Relaxed structures: Fm-3m Ag(100) on P4/nmm NaMgAs(001)

9 cells of Ag(100) on 4 of NaMgAs(001), with [01-1] along [100]; the film is strained by +0.8% and +0.8% in the plane and −1.2% along its normal. The learned potential PET-MAD placed the film on the substrate, for up to three pairs of terminations. DFT then relaxed up to 6 Å on each side of the interface, with the rest of the substrate held and the rest of the film rigid, and the same atoms of each slab alone.

The interface (Ag54As24Mg24Na24), relaxed in r2SCAN+rVV10:
126
Lattice="8.7307 0 0 0 8.7307 0 0 0 44.8" pbc="T T F"
Na 4.359 2.186 6.761
Na 8.724 2.186 6.761
Na 4.359 6.552 6.761
Na 8.724 6.552 6.761
As 2.172 0.003 7.682
As 6.537 0.003 7.682
As 2.172 4.369 7.682
As 6.537 4.369 7.682
Mg 4.353 -0.001 9.239
Mg 8.718 -0.001 9.239
Mg 2.173 2.184 9.241
Mg 6.538 2.184 9.241
Mg 4.353 4.365 9.239
Mg 8.718 4.365 9.239
Mg 2.173 6.549 9.241
Mg 6.538 6.549 9.241
As 4.358 2.185 10.769
As 8.723 2.185 10.769
As 4.358 6.55 10.769
As 8.723 6.55 10.769
Na 2.183 0 11.784
Na 6.548 0 11.784
Na 2.183 4.365 11.784
Na 6.548 4.365 11.784
Na 0 2.183 13.692
Na 4.365 2.183 13.692
Na 0 6.548 13.692
Na 4.365 6.548 13.692
As 2.183 0 14.737
As 6.548 0 14.737
As 2.183 4.365 14.737
As 6.548 4.365 14.737
Mg 0 0 16.28
Mg 4.365 0 16.28
Mg 2.183 2.183 16.28
Mg 6.548 2.183 16.28
Mg 0 4.365 16.28
Mg 4.365 4.365 16.28
Mg 2.183 6.548 16.28
Mg 6.548 6.548 16.28
As 0 2.183 17.823
As 4.365 2.183 17.823
As 0 6.548 17.823
As 4.365 6.548 17.823
Na 2.183 0 18.868
Na 6.548 0 18.868
Na 2.183 4.365 18.868
Na 6.548 4.365 18.868
Na 0 2.183 20.776
Na 4.365 2.183 20.776
Na 0 6.548 20.776
Na 4.365 6.548 20.776
As 2.188 0.001 21.846
As 6.547 0.001 21.811
As 2.188 4.363 21.811
As 6.546 4.364 21.782
Mg 6.546 2.193 23.331
Mg 4.377 4.364 23.338
Mg 8.723 4.364 23.318
Mg 6.546 6.538 23.325
Mg 4.38 0.001 23.377
Mg 8.721 0.001 23.358
Mg 2.189 2.194 23.372
Mg 2.189 6.535 23.363
As 4.389 2.204 24.937
As 8.713 2.203 24.923
As 4.389 6.527 24.933
As 8.713 6.527 24.917
Na 2.151 4.37 25.781
Na 6.572 4.371 25.776
Na 2.162 8.713 25.779
Na 6.568 8.725 25.781
Ag 5.058 2.826 27.811
Ag 8.177 2.829 27.79
Ag 5.061 5.947 27.805
Ag 8.175 5.943 27.784
Ag 5.096 0.023 28.208
Ag 8.153 0.022 28.185
Ag 2.259 2.862 28.198
Ag 2.259 5.921 28.189
Ag 2.264 0.028 28.458
Ag 6.622 4.387 29.707
Ag 6.627 1.567 29.974
Ag 0.709 4.392 29.964
Ag 3.8 4.392 29.978
Ag 6.628 7.206 29.971
Ag 0.737 7.234 30.148
Ag 0.735 1.546 30.151
Ag 3.779 1.548 30.163
Ag 3.778 7.232 30.16
Ag 2.257 0.025 32.081
Ag 5.209 0.024 32.072
Ag 8.042 0.023 32.07
Ag 2.255 2.974 32.071
Ag 5.209 2.975 32.069
Ag 8.041 2.975 32.066
Ag 2.255 5.807 32.071
Ag 5.21 5.806 32.068
Ag 8.042 5.806 32.065
Ag 0.804 1.48 34.122
Ag 3.714 1.48 34.122
Ag 6.624 1.48 34.122
Ag 0.804 4.39 34.122
Ag 3.714 4.39 34.122
Ag 6.624 4.39 34.122
Ag 0.804 7.3 34.122
Ag 3.714 7.3 34.122
Ag 6.624 7.3 34.122
Ag 2.256 0.022 36.148
Ag 5.166 0.022 36.148
Ag 8.076 0.022 36.148
Ag 2.256 2.932 36.148
Ag 5.166 2.932 36.148
Ag 8.076 2.932 36.148
Ag 2.256 5.843 36.148
Ag 5.166 5.843 36.148
Ag 8.076 5.843 36.148
Ag 0.799 1.479 38.131
Ag 3.71 1.479 38.131
Ag 6.62 1.479 38.131
Ag 0.799 4.389 38.131
Ag 3.71 4.389 38.131
Ag 6.62 4.389 38.131
Ag 0.799 7.3 38.131
Ag 3.71 7.3 38.131
Ag 6.62 7.3 38.131

The strained slab of Fm-3m Ag(100) alone (Ag54), relaxed in r2SCAN+rVV10:
54
Lattice="8.7307 0 0 0 8.7307 0 0 0 23.04" pbc="T T F"
Ag 2.262 0.027 6.503
Ag 5.172 0.027 6.503
Ag 8.082 0.027 6.503
Ag 2.262 2.937 6.503
Ag 5.172 2.937 6.503
Ag 8.082 2.937 6.503
Ag 2.262 5.847 6.503
Ag 5.172 5.847 6.503
Ag 8.082 5.847 6.503
Ag 0.807 1.481 8.471
Ag 3.717 1.481 8.471
Ag 6.627 1.481 8.471
Ag 0.807 4.392 8.471
Ag 3.717 4.392 8.471
Ag 6.627 4.392 8.471
Ag 0.807 7.302 8.471
Ag 3.717 7.302 8.471
Ag 6.627 7.302 8.471
Ag 2.263 0.026 10.488
Ag 5.173 0.026 10.488
Ag 8.083 0.026 10.488
Ag 2.263 2.936 10.488
Ag 5.173 2.936 10.488
Ag 8.083 2.936 10.488
Ag 2.263 5.846 10.488
Ag 5.173 5.846 10.488
Ag 8.083 5.846 10.488
Ag 0.808 1.481 12.529
Ag 3.719 1.481 12.529
Ag 6.629 1.481 12.529
Ag 0.808 4.391 12.529
Ag 3.719 4.391 12.529
Ag 6.629 4.391 12.529
Ag 0.808 7.301 12.529
Ag 3.719 7.301 12.529
Ag 6.629 7.301 12.529
Ag 2.26 0.024 14.555
Ag 5.17 0.024 14.555
Ag 8.081 0.024 14.555
Ag 2.26 2.934 14.555
Ag 5.17 2.934 14.555
Ag 8.081 2.934 14.555
Ag 2.26 5.844 14.555
Ag 5.17 5.844 14.555
Ag 8.081 5.844 14.555
Ag 0.804 1.48 16.538
Ag 3.714 1.48 16.538
Ag 6.625 1.48 16.538
Ag 0.804 4.391 16.538
Ag 3.714 4.391 16.538
Ag 6.625 4.391 16.538
Ag 0.804 7.301 16.538
Ag 3.714 7.301 16.538
Ag 6.625 7.301 16.538
